Relaxed structures from a DFT study of the ligand transfer F* + BCl3 → Cl* + BFCl2, which hands Cl to a top La atom (originally bonded to 9 F) on LaF3(0001)

They can include metastable forms and reference structures, such as a clean host or a free molecule. Learned potentials proposed many of the starting structures, and made any amorphous part.

A slab (81 F and 27 La atoms), relaxed in r2SCAN+rVV10 with the first 24 atoms held:
108
Lattice="12.3864 0 0 6.1932 10.727 0 0 0 27.5" pbc="T T F"
F 9.851 0.834 6.003
F 6.738 0.966 6.004
F 1.99 1.778 6.003
F 3.66 4.408 6.004
F 12.938 4.535 6
F 8.18 5.353 6.004
F 9.845 7.982 6
F 6.738 8.114 6.003
F 14.376 8.937 6
F 10.323 3.577 6.57
F 16.513 7.152 6.57
F 10.322 10.725 6.57
F 0 0 7.025
F 6.193 3.575 7.03
F 12.386 7.151 7.018
La 8.314 2.275 7.205
La 4.007 2.389 7.205
La 12.455 2.486 7.204
La 14.505 5.848 7.205
La 10.198 5.968 7.205
La 6.259 6.062 7.205
La 8.312 9.424 7.204
La 16.392 9.543 7.204
La 12.455 9.638 7.205
F 8.257 0.001 8.007
F 2.065 3.574 8.007
F 8.257 7.151 8.007
F 2.271 0.896 8.413
F 5.833 1.159 8.415
F 10.475 1.518 8.413
F 8.466 4.472 8.415
F 12.03 4.739 8.411
F 4.281 5.095 8.415
F 14.653 8.049 8.411
F 5.834 8.313 8.414
F 10.475 8.666 8.411
F 8.123 2.129 9.608
F 12.674 2.396 9.607
F 3.976 2.627 9.607
F 14.316 5.705 9.607
F 6.482 5.971 9.608
F 10.169 6.202 9.608
F 8.125 9.279 9.607
F 12.673 9.546 9.608
F 16.359 9.778 9.607
F 4.128 0 10.389
F 10.322 3.576 10.389
F 4.129 7.151 10.389
F -0.001 -0.001 10.838
La 6.192 1.145 10.838
La 2.104 1.214 10.838
La 10.281 1.215 10.838
F 6.194 3.576 10.841
La 12.386 4.721 10.838
La 4.088 4.79 10.839
La 8.298 4.79 10.839
F 12.386 7.151 10.841
La 6.193 8.295 10.838
La 10.282 8.367 10.838
La 14.491 8.366 10.838
F 8.257 -0.001 11.287
F 2.064 3.575 11.286
F 8.258 7.151 11.287
F 4.262 2.128 12.068
F 12.098 2.396 12.068
F 8.413 2.626 12.069
F 10.455 5.702 12.069
F 5.906 5.973 12.068
F 14.606 6.202 12.069
F 16.648 9.278 12.068
F 12.097 9.548 12.068
F 8.411 9.778 12.068
F 10.118 0.896 13.262
F 6.55 1.163 13.263
F 1.91 1.516 13.262
F 3.927 4.473 13.264
F 12.743 4.738 13.262
F 8.104 5.09 13.264
F 10.118 8.047 13.262
F 6.55 8.314 13.263
F 14.296 8.667 13.262
F 4.128 0 13.67
F 10.322 3.575 13.67
F 4.128 7.152 13.669
La 4.074 2.273 14.472
La 8.381 2.392 14.472
La 12.319 2.486 14.472
La 10.267 5.848 14.472
La 14.573 5.968 14.472
La 6.123 6.062 14.472
La 16.461 9.425 14.472
La 8.381 9.542 14.472
La 12.318 9.638 14.472
F 0 -0.001 14.654
F 6.193 3.575 14.657
F 12.386 7.151 14.655
F 8.258 0 15.104
F 2.065 3.576 15.102
F 8.257 7.15 15.103
F 2.535 0.834 15.674
F 5.646 0.961 15.674
F 10.397 1.778 15.673
F 8.731 4.407 15.675
F 11.841 4.537 15.673
F 4.202 5.358 15.675
F 14.922 7.986 15.674
F 5.646 8.113 15.674
F 10.395 8.931 15.673

A slab (1 B, 3 Cl, 81 F and 27 La atoms), relaxed in r2SCAN+rVV10 with the first 24 atoms held:
112
Lattice="12.3864 0 0 6.1932 10.727 0 0 0 27.5" pbc="T T F"
F 9.851 0.834 6.003
F 6.738 0.966 6.004
F 1.99 1.778 6.003
F 3.66 4.408 6.004
F 12.938 4.535 6
F 8.18 5.353 6.004
F 9.845 7.982 6
F 6.738 8.114 6.003
F 14.376 8.937 6
F 10.323 3.577 6.57
F 16.513 7.152 6.57
F 10.322 10.725 6.57
F 0 0 7.025
F 6.193 3.575 7.03
F 12.386 7.151 7.018
La 8.314 2.275 7.205
La 4.007 2.389 7.205
La 12.455 2.486 7.204
La 14.505 5.848 7.205
La 10.198 5.968 7.205
La 6.259 6.062 7.205
La 8.312 9.424 7.204
La 16.392 9.543 7.204
La 12.455 9.638 7.205
F 14.449 3.575 8.014
F 8.257 7.155 8.015
F 14.452 10.722 8.012
F 2.271 0.898 8.402
F 5.841 1.159 8.429
F 10.469 1.512 8.407
F 8.461 4.477 8.41
F 12.026 4.724 8.412
F 4.275 5.088 8.404
F 14.662 8.057 8.402
F 5.844 8.315 8.407
F 10.464 8.672 8.407
F 8.134 2.122 9.609
F 12.652 2.358 9.609
F 3.963 2.619 9.611
F 14.294 5.732 9.595
F 6.471 5.976 9.608
F 10.19 6.205 9.602
F 8.112 9.317 9.632
F 12.664 9.517 9.613
F 16.394 9.776 9.615
F 4.149 0.011 10.374
F 10.308 3.574 10.385
F 4.129 7.142 10.351
La 2.117 1.212 10.824
La 10.281 1.219 10.838
F 6.182 3.577 10.783
La 12.37 4.721 10.84
La 4.081 4.785 10.815
La 8.287 4.789 10.833
La 6.178 8.288 10.835
La 14.495 8.35 10.817
La 10.288 8.377 10.829
La 6.209 1.154 10.879
F 12.383 7.153 10.892
F 6.2 10.717 10.936
F 14.434 3.577 11.228
F 8.261 7.169 11.253
F 14.456 10.702 11.273
F 14.62 6.201 12.042
F 4.295 2.114 12.104
F 12.063 2.424 12.077
F 8.349 2.628 12.074
F 10.445 5.694 12.062
F 5.871 5.941 12.08
F 16.625 9.22 12.083
F 12.067 9.567 12.086
F 8.524 9.836 12.122
F 10.066 0.865 13.235
F 1.927 1.645 13.223
F 3.777 4.441 13.21
F 8.112 5.183 13.209
F 6.62 8.279 13.231
F 6.598 1.057 13.323
F 12.718 4.761 13.275
F 10.186 8.07 13.274
F 14.262 8.568 13.264
F 10.276 3.541 13.687
F 4.171 7.135 13.705
F 4.181 0.096 13.907
La 14.58 5.994 14.446
La 8.364 2.341 14.517
La 3.944 2.418 14.512
La 12.3 2.468 14.482
F 6.154 3.549 14.479
La 10.25 5.827 14.463
La 6.186 6.049 14.492
La 16.467 9.424 14.484
La 8.382 9.545 14.497
La 12.327 9.518 14.467
F 6.185 10.706 14.52
F 12.382 7.109 14.714
F 8.284 7.175 15.115
F 14.431 10.638 15.091
F 14.366 3.644 15.154
F 2.331 0.909 15.621
F 10.413 1.661 15.647
F 8.609 4.484 15.588
F 4.225 5.227 15.589
F 11.733 4.474 15.693
F 14.949 7.962 15.682
F 5.706 8.139 15.654
F 10.383 8.908 15.682
F 5.891 1.114 15.763
B 5.993 1.274 17.214
Cl 7.541 2.238 17.514
Cl 4.494 2.259 17.666
Cl 12.254 10.322 17.908

A slab (1 B, 3 Cl, 81 F and 27 La atoms), relaxed in r2SCAN+rVV10 with the first 24 atoms held:
112
Lattice="12.3864 0 0 6.1932 10.727 0 0 0 27.5" pbc="T T F"
F 9.851 0.834 6.003
F 6.738 0.966 6.004
F 1.99 1.778 6.003
F 3.66 4.408 6.004
F 12.938 4.535 6
F 8.18 5.353 6.004
F 9.845 7.982 6
F 6.738 8.114 6.003
F 14.376 8.937 6
F 10.323 3.577 6.57
F 16.513 7.152 6.57
F 10.322 10.725 6.57
F 0 0 7.025
F 6.193 3.575 7.03
F 12.386 7.151 7.018
La 8.314 2.275 7.205
La 4.007 2.389 7.205
La 12.455 2.486 7.204
La 14.505 5.848 7.205
La 10.198 5.968 7.205
La 6.259 6.062 7.205
La 8.312 9.424 7.204
La 16.392 9.543 7.204
La 12.455 9.638 7.205
F 14.447 3.575 7.996
F 8.259 7.155 8.005
F 14.457 10.725 8.005
F 2.25 0.89 8.427
F 5.846 1.191 8.417
F 10.486 1.525 8.414
F 8.459 4.47 8.397
F 12.02 4.733 8.435
F 4.284 5.071 8.391
F 14.651 8.045 8.406
F 5.844 8.329 8.388
F 10.478 8.645 8.431
F 8.19 2.132 9.603
F 12.652 2.409 9.636
F 3.904 2.594 9.62
F 14.345 5.671 9.609
F 6.465 6.018 9.574
F 10.144 6.156 9.622
F 8.145 9.292 9.638
F 12.671 9.585 9.594
F 16.381 9.764 9.61
F 4.149 0.005 10.407
F 16.499 7.129 10.363
F 6.156 3.577 10.542
F 10.311 3.601 10.558
F 12.408 7.17 10.652
La 6.214 1.172 10.834
La 10.312 1.213 10.841
La 4.075 4.768 10.795
La 8.234 4.785 10.795
La 6.171 8.287 10.796
La 10.285 8.349 10.846
La 14.491 8.374 10.809
F 6.214 10.706 10.788
La 2.112 1.213 10.886
La 12.402 4.742 10.873
F 8.271 7.165 11.192
F 14.438 10.714 11.211
F 14.434 3.568 11.291
F 5.908 5.898 12.016
F 4.341 2.123 12.108
F 12.134 2.344 12.122
F 8.187 2.661 12.062
F 10.637 5.924 12.126
F 14.533 6.257 12.078
F 16.635 9.199 12.079
F 12.076 9.496 12.065
F 8.579 9.838 12.163
F 9.757 0.836 13.126
F 8.295 5.357 13.115
F 6.744 8.135 13.125
F 3.712 4.494 13.158
F 6.458 0.968 13.324
F 14.286 8.619 13.29
F 2.088 1.559 13.38
F 12.745 4.726 13.357
F 10.282 8.215 13.568
F 10.256 3.507 13.735
F 6.243 3.734 13.733
F 18.431 10.705 13.731
F 4.263 7.145 13.831
F 4.117 0.101 14.443
La 6.342 6.05 14.407
La 12.313 9.492 14.433
La 8.246 2.31 14.471
La 12.387 2.404 14.542
La 4.257 2.551 14.524
La 10.295 5.784 14.489
La 14.651 5.964 14.473
La 16.417 9.548 14.48
La 8.08 9.64 14.519
F 12.43 7.089 14.786
F 8.341 7.199 15.116
F 14.318 10.633 15.121
F 2.118 3.619 15.204
F 10.446 1.312 15.495
F 8.366 4.505 15.493
F 4.478 4.991 15.518
F 5.977 8.57 15.506
F 6.231 2.127 15.706
F 15.028 7.922 15.71
F 1.222 0.753 15.776
F 11.673 4.388 15.767
Cl 10.083 8.812 16.774
F 12.213 10.389 16.835
Cl 3.836 1.119 17.435
B 11.063 10.322 17.625
Cl 11.403 9.905 19.327

A slab (1 Cl, 80 F and 27 La atoms), relaxed in r2SCAN+rVV10 with the first 24 atoms held:
108
Lattice="12.3864 0 0 6.1932 10.727 0 0 0 27.5" pbc="T T F"
F 9.851 0.834 6.003
F 6.738 0.966 6.004
F 1.99 1.778 6.003
F 3.66 4.408 6.004
F 12.938 4.535 6
F 8.18 5.353 6.004
F 9.845 7.982 6
F 6.738 8.114 6.003
F 14.376 8.937 6
F 10.323 3.577 6.57
F 16.513 7.152 6.57
F 10.322 10.725 6.57
F 0 0 7.025
F 6.193 3.575 7.03
F 12.386 7.151 7.018
La 8.314 2.275 7.205
La 4.007 2.389 7.205
La 12.455 2.486 7.204
La 14.505 5.848 7.205
La 10.198 5.968 7.205
La 6.259 6.062 7.205
La 8.312 9.424 7.204
La 16.392 9.543 7.204
La 12.455 9.638 7.205
F 14.445 3.57 8.01
F 8.255 7.159 8.011
F 14.458 10.725 8.005
F 2.277 0.894 8.407
F 5.845 1.17 8.422
F 10.469 1.522 8.411
F 8.453 4.472 8.406
F 12.023 4.725 8.42
F 4.283 5.082 8.398
F 14.662 8.055 8.412
F 5.836 8.312 8.415
F 10.47 8.672 8.419
F 8.145 2.119 9.615
F 12.648 2.338 9.612
F 3.961 2.61 9.606
F 14.325 5.696 9.584
F 6.47 5.983 9.606
F 10.145 6.196 9.596
F 8.098 9.324 9.63
F 12.69 9.57 9.603
F 16.4 9.788 9.62
F 10.311 3.591 10.407
F 16.504 7.138 10.378
F 10.349 10.723 10.393
F 6.187 3.571 10.749
F 12.384 7.157 10.742
La 2.119 1.194 10.832
La 10.292 1.233 10.843
La 12.39 4.731 10.842
La 4.082 4.777 10.808
La 8.282 4.795 10.825
La 6.171 8.288 10.843
La 10.286 8.359 10.841
La 14.484 8.365 10.829
La 6.215 1.149 10.862
F 6.195 10.717 10.984
F 14.43 3.552 11.229
F 8.249 7.179 11.254
F 14.476 10.717 11.303
F 14.535 6.195 12.027
F 4.285 2.116 12.086
F 12.069 2.459 12.076
F 8.353 2.624 12.088
F 10.495 5.766 12.053
F 5.893 5.935 12.076
F 16.609 9.206 12.082
F 12.122 9.507 12.062
F 8.517 9.799 12.113
F 3.686 4.434 13.155
F 8.176 5.289 13.171
F 10.199 0.889 13.276
F 6.618 1.009 13.296
F 1.885 1.525 13.268
F 12.677 4.766 13.299
F 10.204 8.095 13.302
F 6.553 8.351 13.281
F 14.286 8.522 13.287
F 10.225 3.579 13.688
F 4.181 7.056 13.696
F 4.21 0.098 13.819
F 6.173 3.573 14.152
La 14.571 5.965 14.434
La 8.314 2.311 14.511
La 3.981 2.432 14.484
La 12.23 2.468 14.475
La 10.247 5.849 14.456
La 6.24 6.01 14.494
La 16.531 9.343 14.472
La 8.43 9.611 14.504
La 12.348 9.561 14.46
F 12.384 7.118 14.732
F 6.201 10.711 14.75
F 14.531 10.588 15.034
F 14.326 3.608 15.128
F 8.312 7.226 15.118
F 4.279 5.024 15.535
F 8.401 4.496 15.551
F 2.521 0.909 15.694
F 10.33 1.798 15.711
F 11.677 4.477 15.71
F 15.015 7.891 15.701
F 5.658 8.009 15.712
F 10.433 8.991 15.718
Cl 5.979 1.295 16.281
